Relaxed surfaces of La6MoO12 (R-3)

Miller indices refer to the conventional cell with roughly a = 10.3 Å, c = 10.0 Å. A slab's termination, or an adsorbate's site, needn't be the most stable one. Unless it was free, the lattice is the bulk crystal's, which may come from another functional.

A (14-50) slab (36 La, 6 Mo and 72 O atoms), relaxed in r2SCAN:
114
Lattice="9.9385 0 0 3.3128 15.7239 0 0 0 26.4721" pbc="T T F"
O 0.992 0.98 7.863
O 12.037 14.635 7.867
O 9.104 4.379 8.129
O 2.091 7.126 8.112
La 3.436 9.067 8.207
La 6.256 11.51 8.237
La 3.704 2.408 8.347
O 4.377 4.519 8.252
La 9.732 6.588 8.29
O 5.814 9.284 8.261
O 3.966 11.427 8.292
O 7.551 13.496 8.307
O 5.963 2.194 8.523
O 7.432 6.595 8.527
La 9.753 13.195 8.578
La 6.71 4.437 8.666
Mo 13.173 15.641 8.753
O 8.967 10.909 9.049
O 11.636 9.975 9.677
La 3.079 5.795 9.849
O 4.221 14.623 9.848
O 8.945 0.944 9.897
La 10.029 3.382 9.972
La 6.487 7.987 10.015
O 2.472 3.361 10.053
O 4.097 7.995 10.073
O 4.02 0.998 10.232
O 10.519 5.656 10.227
O 9.155 8.538 10.192
O 9.258 14.6 10.246
Mo 9.984 10.178 10.45
La 3.331 12.205 10.406
O 5.903 12.223 10.376
O 10.851 12.273 10.379
La 6.864 14.441 10.465
La 6.415 1.253 10.568
O 7.662 3.608 10.916
O 5.574 5.31 10.926
O 8.98 11.046 11.834
O 10.873 9.316 12.045
La 3.07 2.084 12.119
O 0.633 2.323 12.068
O 5.982 8.958 12.115
O 2.565 6.636 12.165
La 10.127 6.969 12.195
O 5.512 2.877 12.309
Mo 6.575 4.529 12.262
O 7.767 6.001 12.317
La 3.443 8.83 12.323
O 4.052 11.083 12.297
La 10.139 13.507 12.266
La 9.866 0.04 12.377
O 7.417 0.105 12.417
O 12.581 13.535 12.364
La 6.451 11.309 12.509
O 5.659 15.487 12.616
O 7.651 13.716 12.75
O 5.6 5.377 13.722
O 7.593 3.606 13.856
La 6.8 7.784 13.963
O 2.522 3.264 14.055
La 10.011 3.329 14.095
O 10.609 5.558 14.108
La 9.808 10.263 14.149
O 4.426 0.492 14.163
La 3.112 5.586 14.206
O 9.199 8.01 14.175
O 5.484 13.093 14.155
Mo 6.676 14.564 14.21
La 3.124 12.124 14.277
O 10.686 12.457 14.307
O 9.306 1.046 14.404
La 6.868 1.285 14.353
O 2.378 9.778 14.427
O 7.27 10.136 14.357
O 4.272 8.047 14.639
O 7.677 13.783 15.547
O 5.59 15.485 15.556
La 3.523 2.117 15.904
La 6.387 4.653 16.007
Mo 3.267 8.915 16.023
O 2.4 6.82 16.093
O 7.348 6.871 16.096
La 9.92 6.888 16.066
O 5.918 2.371 16.24
O 3.994 4.493 16.226
O 12.671 13.438 16.245
O 4.096 10.556 16.281
O 7.467 0.008 16.42
O 9.155 11.098 16.399
La 6.764 11.106 16.457
La 13.16 15.711 16.5
O 0.994 2.425 16.575
O 9.031 4.47 16.624
La 10.172 13.298 16.623
O 11.554 9.118 16.795
O 4.284 8.184 17.423
Mo 10.017 3.452 17.719
La 6.541 14.656 17.806
O 3.975 1.175 17.949
La 3.498 5.898 17.894
O 5.819 12.499 17.945
La 6.235 0.961 18.125
O 5.7 5.597 18.165
La 6.995 7.583 18.235
O 9.286 7.666 18.18
O 7.437 9.809 18.211
La 3.519 12.505 18.182
O 8.875 14.574 18.22
La 9.815 10.026 18.266
O 4.147 14.714 18.343
O 11.161 11.967 18.36
O 8.947 2.39 18.609
O 1.215 4.458 18.605
